Relaxed structures from a DFT study of interstitial H in amorphous In-Ga-Zn oxide (In:Ga:Zn = 10:1:1)

They can include metastable forms and reference structures, such as a clean host or a free molecule. Learned potentials proposed many of the starting structures, and made any amorphous part.

A periodic cell (Ga6HIn60O105Zn6, charge +1), relaxed in r2SCAN:
178
Lattice="13.3139 0 0 0 13.3139 0 0 0 13.3139" pbc="T T T"
O 12.47 2.197 0.114
O 2.409 4.857 0.1
In 6.21 6.725 0.137
O 1.768 7.766 0.11
O 8.676 10.717 0.141
In 6.24 3.386 0.22
Zn 10.791 5.707 0.179
In 12.963 7.878 0.151
O 1.884 2.392 0.557
In 6.73 9.646 0.555
In 10.26 9.605 0.746
O 12.689 5.699 0.78
O 4.842 8.467 0.865
O 6.172 11.649 0.861
O 10.077 0.24 1.004
In 2.929 9.605 0.97
In 8.189 12.649 0.976
O 4.647 2.33 1.086
In 13.049 11.438 1.096
O 4.877 5.478 1.179
In 2.999 6.504 1.321
In 0.501 1.15 1.415
O 9.598 3.171 1.63
Ga 8.484 4.717 1.629
In 2.995 3.486 1.996
O 10.006 5.796 1.982
O 1.359 10.627 1.98
O 6.988 3.613 2.239
O 7.434 6.287 2.232
O 11.392 10.789 2.209
O 12.747 8.06 2.343
O 6.964 0.442 2.362
O 12.893 13.084 2.545
O 2.774 8.171 2.631
In 5.292 12.163 2.626
O 9.483 9.037 2.69
O 6.66 9.358 2.724
O 2.159 5.253 2.776
O 3.813 10.675 2.805
In 11.966 5.849 2.901
In 5.667 2.036 2.962
In 10.829 12.777 2.955
O 12.118 3.6 3.092
O 4.239 0.498 3.225
Ga 10.39 2.893 3.245
In 5.862 5.256 3.171
O 8.877 11.899 3.199
O 1.62 2.002 3.284
In 4.79 8.686 3.347
In 8.779 7.189 3.449
O 4.393 3.704 3.599
In 11.418 9.167 3.591
Ga 2.124 10.937 3.631
In 1.111 7.933 3.85
O 10.017 1.226 3.981
O 4.735 6.733 4.07
In 7.986 10.193 4.083
Ga 2.81 0.899 4.245
O 10.698 7.084 4.25
In 7.892 0.112 4.308
O 13.259 6.331 4.418
O 6.392 11.782 4.413
O 9.612 3.976 4.535
O 1.954 12.57 4.531
In 0.189 3.062 4.551
In 3.178 5.442 4.638
O 6.726 1.844 4.783
O 1.161 9.843 4.793
O 6.989 5.154 4.954
O 11.462 12.35 4.978
Zn 7.838 3.435 5.09
O 8.325 8.399 5.21
O 4.509 9.522 5.274
O 1.665 4.208 5.42
In 0.095 12.707 5.448
O 2.196 7.146 5.585
O 11.579 9.414 5.63
O 3.539 1.662 5.728
O 12.922 1.424 5.8
In 10.604 0.652 6.077
O 12.392 4.128 6.088
Ga 10.575 4.226 6.113
In 5.401 11.168 6.199
O 8.64 0.009 6.262
In 10.642 7.625 6.264
In 0.458 5.805 6.375
In 5.484 1.689 6.508
O 4.085 4.737 6.542
Zn 2.724 3.126 6.648
In 3.236 8.672 6.654
O 7.354 10.552 6.731
In 6.136 5.169 6.824
O 9.959 5.735 6.887
In 13.153 9.664 6.941
O 10.18 2.638 6.996
O 7.004 3.214 7.042
O 5.826 13.044 7.148
O 12.584 7.371 7.342
In 7.558 8.558 7.251
O 0.342 11.737 7.3
In 12.617 2.354 7.793
O 7.278 6.505 7.882
O 4.341 7.417 7.898
O 1.647 9.282 7.862
O 4.195 10.563 7.853
In 7.844 12.325 7.916
O 11.421 0.45 8.014
O 1.397 2.873 7.979
O 1.711 5.74 8.049
Ga 3.519 5.8 8.036
O 9.546 8.279 7.983
O 4.555 1.904 8.408
In 8.552 2.705 8.351
O 2.797 13.16 8.405
In 2.229 11.192 8.537
O 12.409 4.177 8.839
In 9.271 6.164 8.794
Zn 12.904 12.685 8.909
O 5.008 5.141 9.025
O 12.054 9.678 8.955
Zn 10.095 9.841 9.018
In 4.791 13.15 9.102
O 8.515 0.821 9.217
O 6.725 8.787 9.219
H 3.737 8.174 9.298
O 9.292 11.563 9.263
In 2.153 1.555 9.391
In 12.386 7.607 9.408
O 9.515 4.142 9.532
O 0.049 1.216 9.617
In 1.091 4.544 9.634
O 6.546 11.937 9.564
Zn 10.326 0.037 9.666
In 6.05 6.892 9.767
In 5.276 10.155 9.791
In 5.031 3.211 9.888
O 7.114 3.131 10.035
O 3.759 8.699 10.134
O 2.875 3.52 10.244
O 10.757 6.686 10.24
O 0.946 11.436 10.209
O 3.991 11.711 10.542
In 11.368 3.797 10.581
O 2.154 6.268 10.648
O 8.024 6.316 10.588
O 11.767 12.406 10.677
In 7.404 1.189 10.98
O 9.774 9.584 10.995
In 12.511 10.437 10.965
O 5.301 0.871 11.056
O 0.001 8.336 11.144
In 8.228 11.021 11.142
O 10.822 1.74 11.187
O 13.288 4.115 11.348
In 2.127 8.253 11.35
O 2.129 0.913 11.362
In 8.329 4.317 11.366
In 12.774 0.827 11.605
O 5.191 6.416 11.628
In 9.304 7.682 11.616
In 3.526 5.119 11.679
O 6.294 10.301 11.763
In 2.242 12.135 11.819
O 4.82 3.423 11.996
In 5.433 12.23 12.197
O 7.662 12.828 12.154
O 10.265 4.308 12.321
O 2.359 10.133 12.396
In 3.615 1.605 12.649
O 8.004 2.421 12.581
O 7.782 8.014 13.065
O 12.26 10.009 13.052
O 0.451 12.893 13.075
In 10.194 2.104 13.248
O 7.588 5.014 13.237
O 10.794 7.692 13.18
O 3.729 12.868 13.232
In 0.45 4.038 13.301

A periodic cell (Ga6HIn60O105Zn6, charge +1), relaxed in HSE06:
178
Lattice="13.3139 0 0 0 13.3139 0 0 0 13.3139" pbc="T T T"
O 12.48 2.229 0.112
O 2.41 4.87 0.095
In 6.172 6.726 0.091
O 1.748 7.765 0.113
In 6.246 3.385 0.212
Zn 10.804 5.722 0.193
In 12.954 7.892 0.175
O 8.671 10.705 0.161
In 6.706 9.649 0.532
O 1.892 2.405 0.559
O 12.696 5.715 0.801
O 4.813 8.489 0.812
In 10.265 9.622 0.756
O 6.176 11.656 0.86
O 10.054 0.255 1.013
In 2.922 9.61 0.96
In 8.188 12.639 0.976
O 4.657 2.34 1.083
In 13.049 11.451 1.082
O 4.876 5.516 1.173
In 2.993 6.509 1.325
In 0.502 1.167 1.385
O 9.602 3.19 1.649
Ga 8.48 4.731 1.633
O 1.376 10.674 1.947
In 2.995 3.484 1.999
O 10.019 5.802 1.994
O 6.977 3.609 2.221
O 11.402 10.792 2.209
O 7.458 6.266 2.275
O 6.965 0.424 2.376
O 12.74 8.077 2.356
O 12.867 13.107 2.476
O 2.763 8.181 2.619
In 5.294 12.157 2.625
O 9.493 9.04 2.693
O 6.619 9.366 2.684
O 2.178 5.252 2.771
O 3.81 10.679 2.813
In 11.964 5.863 2.917
In 5.677 2.031 2.959
In 10.83 12.788 2.953
O 12.106 3.627 3.132
O 4.248 0.495 3.22
In 5.861 5.253 3.163
O 8.886 11.899 3.207
O 1.616 2.007 3.284
Ga 10.384 2.907 3.268
In 4.772 8.695 3.353
In 8.788 7.202 3.457
O 4.397 3.699 3.575
In 11.419 9.177 3.6
Ga 2.113 10.954 3.61
In 1.119 7.944 3.858
O 10.029 1.23 3.985
O 4.717 6.732 4.02
In 7.967 10.183 4.014
Ga 2.817 0.907 4.232
In 7.883 0.088 4.317
O 10.688 7.104 4.271
O 13.25 6.367 4.429
O 6.393 11.754 4.41
O 1.933 12.589 4.51
In 0.188 3.066 4.556
O 9.606 3.964 4.572
In 3.186 5.443 4.632
O 6.718 1.815 4.789
O 1.153 9.853 4.753
O 6.925 5.099 4.971
O 11.494 12.384 4.967
Zn 7.828 3.415 5.108
O 8.231 8.421 5.16
O 4.507 9.503 5.288
O 1.665 4.215 5.402
In 0.108 12.734 5.473
O 2.207 7.144 5.581
O 11.607 9.393 5.634
O 3.55 1.663 5.72
O 12.941 1.44 5.807
In 10.599 0.651 6.075
O 12.402 4.137 6.099
Ga 10.586 4.207 6.139
In 5.413 11.14 6.207
In 10.711 7.595 6.288
O 8.655 13.287 6.255
In 0.473 5.806 6.367
In 5.482 1.659 6.515
O 4.077 4.747 6.536
Zn 2.716 3.127 6.633
In 3.246 8.655 6.667
In 6.132 5.118 6.849
O 7.332 10.537 6.781
O 9.999 5.727 6.914
O 10.165 2.62 7.004
In 13.151 9.689 6.952
O 7.008 3.178 7.064
O 5.823 13.023 7.146
In 7.563 8.541 7.226
O 0.353 11.747 7.298
O 12.609 7.364 7.375
In 12.645 2.326 7.804
O 1.651 9.314 7.818
O 7.282 6.489 7.859
O 4.292 7.41 7.948
O 9.547 8.276 7.938
O 4.199 10.559 7.854
In 7.833 12.311 7.908
O 11.456 0.45 7.998
O 1.411 2.827 7.98
O 1.704 5.688 8.043
Ga 3.51 5.779 8.043
O 4.596 1.884 8.43
In 8.559 2.706 8.375
O 2.819 13.153 8.427
In 2.253 11.191 8.53
In 9.266 6.166 8.795
O 12.417 4.099 8.872
Zn 12.938 12.686 8.925
O 5.032 5.113 8.989
O 12.053 9.688 8.966
Zn 10.085 9.824 9.02
In 4.809 13.143 9.12
O 8.525 0.825 9.229
O 6.682 8.756 9.184
O 9.284 11.558 9.24
H 3.715 8.183 9.326
In 2.166 1.545 9.404
In 12.369 7.63 9.424
O 9.52 4.148 9.543
In 1.083 4.534 9.644
O 6.552 11.921 9.559
Zn 10.326 13.293 9.605
O 0.067 1.206 9.666
In 6.056 6.866 9.738
In 5.275 10.143 9.788
In 5.045 3.204 9.894
O 7.125 3.132 10.058
O 3.703 8.751 10.13
O 2.88 3.537 10.223
O 10.727 6.737 10.225
O 0.969 11.446 10.195
In 11.367 3.78 10.606
O 2.168 6.272 10.639
O 8.021 6.313 10.582
O 4.016 11.707 10.551
O 11.764 12.384 10.666
In 7.431 1.192 10.995
O 9.685 9.571 10.968
In 12.568 10.444 10.966
O 5.347 0.853 11.069
O 0.006 8.348 11.135
In 8.207 11.035 11.124
O 10.821 1.755 11.235
O 2.222 0.904 11.351
O 13.263 4.227 11.364
In 8.334 4.328 11.373
In 2.121 8.244 11.365
In 12.715 0.798 11.613
O 5.177 6.398 11.585
In 9.274 7.689 11.625
In 3.513 5.106 11.672
O 6.295 10.313 11.755
In 2.269 12.139 11.81
O 4.819 3.416 11.992
In 5.447 12.234 12.194
O 7.686 12.824 12.153
O 10.256 4.332 12.323
O 2.317 10.141 12.402
O 8.009 2.431 12.588
In 3.642 1.592 12.671
O 12.26 10.024 13.044
O 0.442 12.907 13.044
O 7.739 8.003 13.057
O 7.573 5.02 13.239
O 10.783 7.718 13.175
O 3.747 12.858 13.229
In 10.186 2.12 13.276
In 0.455 4.062 13.296

A periodic cell (Ga6HIn60O105Zn6, charge +1), relaxed in r2SCAN:
178
Lattice="13.3139 0 0 0 13.3139 0 0 0 13.3139" pbc="T T T"
O 12.54 2.283 0.067
In 0.477 4.043 0.093
O 2.407 4.879 0.105
O 1.829 7.729 0.055
O 8.679 10.71 0.132
In 6.244 3.393 0.237
Zn 10.797 5.733 0.211
In 13.027 7.908 0.182
In 6.281 6.722 0.256
O 1.928 2.381 0.523
In 6.776 9.641 0.578
In 10.245 9.585 0.748
O 12.7 5.702 0.812
O 6.18 11.635 0.848
O 4.891 8.451 0.925
In 2.957 9.601 0.934
In 8.183 12.647 0.932
O 10.074 0.247 0.979
O 4.677 2.287 1.047
In 13.027 11.451 1.063
O 4.894 5.413 1.179
In 0.529 1.149 1.376
In 3.048 6.489 1.377
O 9.622 3.172 1.649
Ga 8.492 4.704 1.651
O 1.35 10.617 1.896
In 3.025 3.457 1.985
O 9.983 5.81 1.982
O 7.415 6.288 2.243
O 11.384 10.789 2.172
O 6.971 0.449 2.34
O 7.007 3.618 2.26
O 12.743 8.059 2.338
O 12.858 13.106 2.47
O 2.751 8.197 2.591
In 5.269 12.187 2.587
O 9.49 9.053 2.691
O 3.8 10.681 2.722
O 2.189 5.218 2.804
O 6.713 9.329 2.769
In 11.913 5.838 2.933
In 10.807 12.773 2.94
In 5.687 2.026 2.965
O 4.209 0.519 3.174
O 12.073 3.609 3.157
In 5.877 5.234 3.227
O 8.861 11.915 3.231
O 1.589 2.003 3.264
Ga 10.343 2.896 3.301
In 4.797 8.697 3.308
O 4.409 3.657 3.549
In 8.726 7.247 3.459
In 11.419 9.18 3.586
Ga 2.101 10.886 3.569
In 1.107 7.862 3.805
O 10.004 1.213 3.991
O 4.662 6.722 3.981
Ga 2.78 0.87 4.217
O 10.661 7.089 4.234
In 7.958 10.242 4.17
In 7.865 0.165 4.315
O 13.217 6.303 4.426
O 6.351 11.835 4.389
O 1.92 12.527 4.444
In 0.185 3.071 4.577
O 9.562 3.96 4.606
In 3.242 5.341 4.712
O 1.085 9.807 4.712
O 6.718 1.911 4.813
O 11.481 12.345 4.943
O 6.918 5.316 5.056
Zn 7.738 3.594 5.246
O 8.351 8.411 5.247
O 4.42 9.624 5.17
In 0.108 12.692 5.435
O 1.65 4.216 5.464
O 2.19 7.11 5.5
O 11.536 9.425 5.623
O 12.934 1.407 5.806
O 3.412 1.519 5.773
In 10.604 0.624 6.064
Ga 10.591 4.196 6.146
O 12.417 4.111 6.179
In 10.602 7.623 6.242
In 5.336 11.244 6.159
O 8.649 13.285 6.249
O 4.314 4.184 6.316
In 0.521 5.846 6.377
In 5.365 1.913 6.498
In 3.286 8.609 6.552
Zn 2.724 3.107 6.666
O 7.287 10.53 6.652
In 13.189 9.615 6.842
In 5.838 5.431 6.895
O 10.004 5.719 6.914
O 10.23 2.605 7.058
O 6.965 3.319 7.125
O 5.794 13.139 7.118
O 12.575 7.384 7.282
In 7.532 8.545 7.274
O 0.36 11.682 7.263
O 4.47 7.14 7.403
In 12.605 2.304 7.801
O 1.68 9.216 7.777
O 4.189 10.493 7.791
In 7.77 12.318 7.868
O 11.438 0.37 7.988
O 1.405 2.865 7.994
O 7.268 6.5 7.971
O 9.534 8.254 7.986
O 1.749 5.948 8.103
In 8.51 2.689 8.341
O 2.795 13.094 8.376
O 4.467 1.895 8.482
In 2.227 11.13 8.486
In 9.257 6.148 8.789
Ga 3.371 6.616 8.868
O 12.065 9.654 8.943
Zn 12.922 12.625 8.875
O 12.512 4.064 8.979
Zn 10.107 9.816 8.984
In 4.793 13.108 9.072
O 8.504 0.801 9.229
O 4.854 5.351 9.215
O 9.238 11.506 9.175
In 12.421 7.592 9.344
O 6.772 8.806 9.27
In 2.204 1.504 9.364
O 9.492 4.122 9.539
In 1.223 4.495 9.486
O 6.499 11.83 9.51
O 0.083 1.16 9.587
Zn 10.28 13.222 9.554
In 5.152 10.011 9.737
In 4.997 3.336 9.799
In 6.154 6.926 9.934
O 3.808 8.292 9.868
O 7.07 3.122 10.048
O 10.821 6.623 10.216
O 0.934 11.376 10.18
O 2.818 3.466 10.363
O 3.944 11.601 10.461
In 11.324 3.883 10.597
O 2.354 6.228 10.567
O 8.093 6.302 10.647
O 11.728 12.365 10.626
In 12.503 10.388 10.934
In 7.361 1.172 10.984
O 9.765 9.576 10.963
In 8.14 10.954 11.041
O 5.285 0.749 11.071
O 0.096 8.229 11.095
O 10.899 1.825 11.22
O 2.166 0.863 11.331
In 2.249 8.261 11.301
In 8.314 4.283 11.38
O 13.302 4.71 11.432
In 12.735 0.757 11.546
H 13.291 5.675 11.53
In 9.37 7.674 11.623
In 3.629 5.083 11.77
O 5.254 6.434 11.77
O 6.24 10.216 11.753
In 2.236 12.102 11.771
O 4.883 3.376 11.95
O 7.659 12.77 12.098
In 5.412 12.138 12.163
O 10.274 4.34 12.34
O 2.481 10.097 12.328
In 3.67 1.547 12.602
O 8.025 2.398 12.576
O 12.302 9.987 13.011
O 0.429 12.892 13.021
O 7.855 8.009 13.103
O 10.854 7.697 13.17
O 3.714 12.794 13.204
In 10.206 2.121 13.257
O 7.617 4.992 13.258

A periodic cell (Ga6HIn60O105Zn6, charge +1), relaxed in HSE06:
178
Lattice="13.3139 0 0 0 13.3139 0 0 0 13.3139" pbc="T T T"
O 12.549 2.33 0.122
In 0.479 4.066 0.103
O 2.405 4.887 0.101
O 1.798 7.729 0.059
In 6.256 3.38 0.227
Zn 10.803 5.751 0.227
In 6.256 6.716 0.243
In 13.009 7.926 0.21
O 8.662 10.699 0.174
O 1.943 2.385 0.53
In 6.743 9.648 0.546
O 12.701 5.725 0.831
In 10.232 9.596 0.768
O 6.168 11.649 0.841
O 4.854 8.456 0.898
In 2.939 9.6 0.933
In 8.177 12.64 0.928
O 10.048 0.257 0.992
O 4.693 2.285 1.04
In 13.019 11.461 1.046
O 4.883 5.435 1.178
In 0.531 1.164 1.363
In 3.037 6.491 1.379
O 9.628 3.187 1.667
Ga 8.486 4.712 1.653
O 1.345 10.642 1.877
In 3.036 3.454 1.978
O 9.987 5.81 1.999
O 6.999 3.614 2.245
O 11.386 10.783 2.169
O 7.424 6.279 2.263
O 6.975 0.427 2.357
O 12.726 8.07 2.356
O 12.834 13.116 2.411
O 2.728 8.195 2.583
In 5.276 12.164 2.599
O 9.483 9.043 2.706
O 6.657 9.371 2.714
O 3.784 10.682 2.726
O 2.201 5.204 2.795
In 10.807 12.782 2.94
In 5.695 2.013 2.959
In 11.906 5.851 2.955
O 4.222 0.503 3.174
O 12.059 3.642 3.209
In 5.872 5.227 3.218
O 8.876 11.915 3.248
O 1.585 2 3.269
Ga 10.336 2.91 3.324
In 4.777 8.698 3.298
O 4.419 3.646 3.524
In 8.721 7.238 3.482
In 11.405 9.182 3.591
Ga 2.083 10.905 3.553
In 1.104 7.876 3.816
O 4.649 6.719 3.937
O 10.016 1.218 3.996
In 7.944 10.227 4.089
Ga 2.791 0.874 4.207
In 7.861 0.143 4.323
O 10.637 7.098 4.262
O 13.198 6.343 4.449
O 6.36 11.807 4.395
O 1.899 12.544 4.431
In 0.188 3.076 4.586
O 9.556 3.951 4.642
In 3.243 5.344 4.697
O 1.085 9.815 4.691
O 6.71 1.885 4.812
O 11.505 12.383 4.937
O 6.882 5.291 5.058
O 8.232 8.432 5.194
O 4.431 9.602 5.175
Zn 7.719 3.581 5.262
O 1.646 4.225 5.452
O 2.197 7.108 5.491
In 0.116 12.724 5.451
O 11.565 9.403 5.62
O 12.96 1.425 5.817
O 3.437 1.528 5.758
In 10.594 0.63 6.065
O 12.426 4.111 6.203
Ga 10.601 4.181 6.17
In 5.357 11.206 6.169
O 8.654 13.271 6.247
O 4.293 4.231 6.296
In 10.679 7.591 6.269
In 0.543 5.847 6.379
In 5.38 1.866 6.509
In 3.297 8.593 6.548
Zn 2.735 3.115 6.651
O 7.27 10.519 6.716
In 13.204 9.633 6.828
In 5.824 5.431 6.895
O 10.046 5.713 6.945
O 10.213 2.596 7.068
O 6.956 3.284 7.137
O 5.793 13.112 7.125
O 12.607 7.388 7.308
In 7.535 8.532 7.256
O 0.37 11.689 7.251
O 4.457 7.137 7.42
O 1.693 9.246 7.729
In 12.635 2.296 7.806
O 4.191 10.492 7.793
O 9.535 8.254 7.937
In 7.767 12.304 7.857
O 11.462 0.384 7.969
O 1.427 2.851 7.998
O 7.278 6.486 7.952
O 1.746 5.933 8.116
In 8.508 2.697 8.36
O 2.82 13.093 8.392
O 4.502 1.887 8.492
In 2.244 11.138 8.462
In 9.257 6.152 8.792
Ga 3.365 6.613 8.885
Zn 12.941 12.626 8.868
O 12.53 4.01 9.021
O 12.06 9.668 8.959
Zn 10.097 9.804 8.987
O 9.238 11.509 9.146
In 4.811 13.099 9.085
O 8.517 0.814 9.243
O 4.862 5.341 9.205
O 6.722 8.766 9.244
In 2.221 1.5 9.366
In 12.405 7.619 9.355
In 1.231 4.48 9.487
O 6.512 11.815 9.507
Zn 10.286 13.185 9.501
O 0.105 1.146 9.599
O 9.503 4.125 9.552
In 5.138 9.991 9.732
In 5.012 3.333 9.803
In 6.162 6.894 9.923
O 3.762 8.304 9.873
O 7.08 3.128 10.069
O 10.793 6.683 10.202
O 0.97 11.378 10.163
O 2.833 3.471 10.348
O 3.969 11.595 10.465
In 11.327 3.861 10.619
O 2.361 6.22 10.578
O 8.094 6.296 10.643
O 11.745 12.349 10.602
O 9.653 9.569 10.934
In 12.566 10.396 10.928
In 7.384 1.173 10.995
In 8.098 10.974 10.994
O 5.322 0.736 11.07
O 0.103 8.246 11.075
O 2.22 0.856 11.318
O 10.935 1.836 11.283
In 2.239 8.255 11.317
In 8.325 4.289 11.389
O 13.306 4.714 11.442
In 12.723 0.731 11.531
H 0.001 5.675 11.528
In 9.331 7.689 11.633
O 6.23 10.229 11.746
In 3.626 5.067 11.77
O 5.253 6.407 11.751
In 2.263 12.102 11.756
O 4.882 3.365 11.951
O 7.675 12.763 12.094
In 5.418 12.145 12.159
O 10.275 4.366 12.337
O 2.456 10.098 12.334
In 3.681 1.539 12.613
O 8.039 2.404 12.576
O 12.307 9.998 12.995
O 0.42 12.905 12.997
O 7.807 8.002 13.095
O 10.83 7.728 13.17
O 3.722 12.795 13.184
In 10.219 2.129 13.293
O 7.607 4.989 13.26

A periodic cell (Ga6HIn60O105Zn6, charge +1), relaxed in r2SCAN:
178
Lattice="13.3139 0 0 0 13.3139 0 0 0 13.3139" pbc="T T T"
O 1.804 7.709 0.033
O 12.493 2.196 0.063
In 13.006 7.895 0.148
O 8.677 10.71 0.13
Zn 10.81 5.712 0.177
In 6.217 3.426 0.262
In 6.342 6.693 0.251
O 1.898 2.555 0.523
In 6.778 9.634 0.55
In 10.257 9.596 0.735
O 12.701 5.69 0.801
O 6.155 11.615 0.842
In 2.909 9.562 0.948
In 8.18 12.634 0.933
O 10.066 0.228 0.98
O 4.834 8.318 0.976
O 4.655 2.27 1.076
O 4.974 5.27 1.078
In 13.017 11.471 1.061
In 0.537 1.172 1.352
O 9.645 3.152 1.637
Ga 8.529 4.676 1.64
In 3.336 6.506 1.606
O 1.345 10.646 1.896
O 10.002 5.805 1.971
In 3.007 3.32 2.138
O 11.387 10.797 2.181
O 7.046 3.577 2.268
O 7.43 6.26 2.254
O 12.738 8.051 2.331
O 6.971 0.409 2.352
O 12.868 13.129 2.47
O 2.697 8.241 2.618
In 5.275 12.164 2.597
O 9.493 9.046 2.68
O 6.7 9.356 2.717
O 2.245 5.151 2.762
O 3.796 10.668 2.758
In 11.941 5.83 2.91
In 10.815 12.786 2.942
In 5.721 1.99 2.966
O 12.08 3.587 3.133
O 4.223 0.498 3.209
In 5.931 5.165 3.239
O 8.874 11.908 3.228
O 1.617 1.954 3.267
Ga 10.343 2.892 3.297
In 4.809 8.732 3.318
In 8.774 7.219 3.44
O 4.461 3.617 3.606
O 4.552 6.654 3.644
In 11.425 9.181 3.579
Ga 2.08 10.879 3.571
In 1.079 7.865 3.832
O 9.999 1.216 3.997
In 7.98 10.219 4.126
O 10.696 7.088 4.236
In 7.878 0.139 4.331
Ga 2.796 0.822 4.264
O 13.255 6.258 4.413
O 6.364 11.801 4.393
O 1.918 12.504 4.482
In 0.173 3.058 4.567
O 9.537 3.99 4.566
In 3.25 5.321 4.734
O 1.099 9.803 4.737
O 6.74 1.899 4.823
O 11.475 12.36 4.953
O 6.865 5.326 5.092
O 8.328 8.4 5.211
O 4.541 9.519 5.228
Zn 7.736 3.604 5.266
O 1.648 4.185 5.453
O 2.225 7.09 5.491
In 0.097 12.693 5.455
O 11.543 9.429 5.617
O 12.948 1.411 5.814
O 3.413 1.527 5.795
In 10.596 0.641 6.077
O 12.388 4.115 6.112
Ga 10.568 4.212 6.12
In 10.621 7.625 6.248
In 5.38 11.216 6.178
O 4.279 4.221 6.334
O 8.655 13.271 6.257
In 0.513 5.809 6.397
In 5.378 1.886 6.496
In 3.274 8.612 6.578
Zn 2.717 3.111 6.706
O 7.321 10.534 6.688
O 9.97 5.73 6.888
In 13.159 9.623 6.888
O 10.161 2.623 7.003
In 5.833 5.401 6.966
O 6.942 3.329 7.134
O 5.806 13.127 7.122
O 12.582 7.378 7.282
In 7.545 8.54 7.259
O 0.339 11.699 7.292
O 4.452 7.122 7.407
In 12.608 2.344 7.797
O 1.673 9.234 7.782
O 4.174 10.518 7.784
In 7.797 12.324 7.894
O 11.421 0.436 8.007
O 1.392 2.902 8.027
O 7.281 6.502 7.98
O 9.538 8.271 7.972
O 1.712 5.94 8.135
In 8.506 2.711 8.351
O 2.782 13.123 8.409
O 4.48 1.897 8.461
In 2.214 11.156 8.488
O 12.425 4.159 8.837
In 9.284 6.144 8.793
Ga 3.352 6.61 8.87
O 12.065 9.643 8.929
Zn 12.899 12.665 8.881
Zn 10.108 9.834 8.986
In 4.792 13.116 9.068
O 8.478 0.818 9.228
O 4.868 5.36 9.244
O 9.272 11.548 9.209
O 6.776 8.822 9.256
In 2.193 1.543 9.39
In 12.457 7.567 9.361
O 9.515 4.121 9.546
O 6.504 11.832 9.523
Zn 10.291 0.004 9.629
O 0.078 1.184 9.595
In 1.144 4.519 9.577
In 5.152 10.021 9.734
In 5.006 3.32 9.795
O 3.803 8.326 9.845
In 6.185 6.943 9.928
O 7.072 3.142 10.056
O 10.809 6.678 10.207
O 0.967 11.369 10.207
O 2.867 3.503 10.335
O 3.959 11.622 10.476
In 11.393 3.837 10.581
O 2.377 6.274 10.566
O 11.765 12.376 10.627
O 8.108 6.299 10.654
In 12.512 10.397 10.922
In 7.355 1.185 10.993
O 9.76 9.594 10.967
In 8.139 10.968 11.035
O 5.275 0.777 11.059
O 0.106 8.313 11.078
O 10.845 1.753 11.174
O 13.297 4.344 11.333
In 2.248 8.313 11.276
O 2.146 0.903 11.363
In 8.352 4.273 11.383
In 12.752 0.789 11.559
In 9.386 7.684 11.607
In 3.701 5.125 11.7
O 5.297 6.482 11.768
O 6.237 10.21 11.76
In 2.245 12.122 11.786
O 4.874 3.389 11.969
O 7.633 12.773 12.106
In 5.407 12.148 12.16
O 10.296 4.293 12.335
O 2.544 10.112 12.347
In 3.681 1.579 12.591
O 8.006 2.395 12.59
O 12.29 10.002 13.014
O 0.466 12.905 13.039
H 1.878 6.15 13.099
O 7.877 8.013 13.111
In 10.196 2.091 13.235
O 10.851 7.693 13.169
O 3.72 12.837 13.206
In 0.394 4.032 13.281
O 7.66 4.98 13.262
O 2.266 5.234 13.252
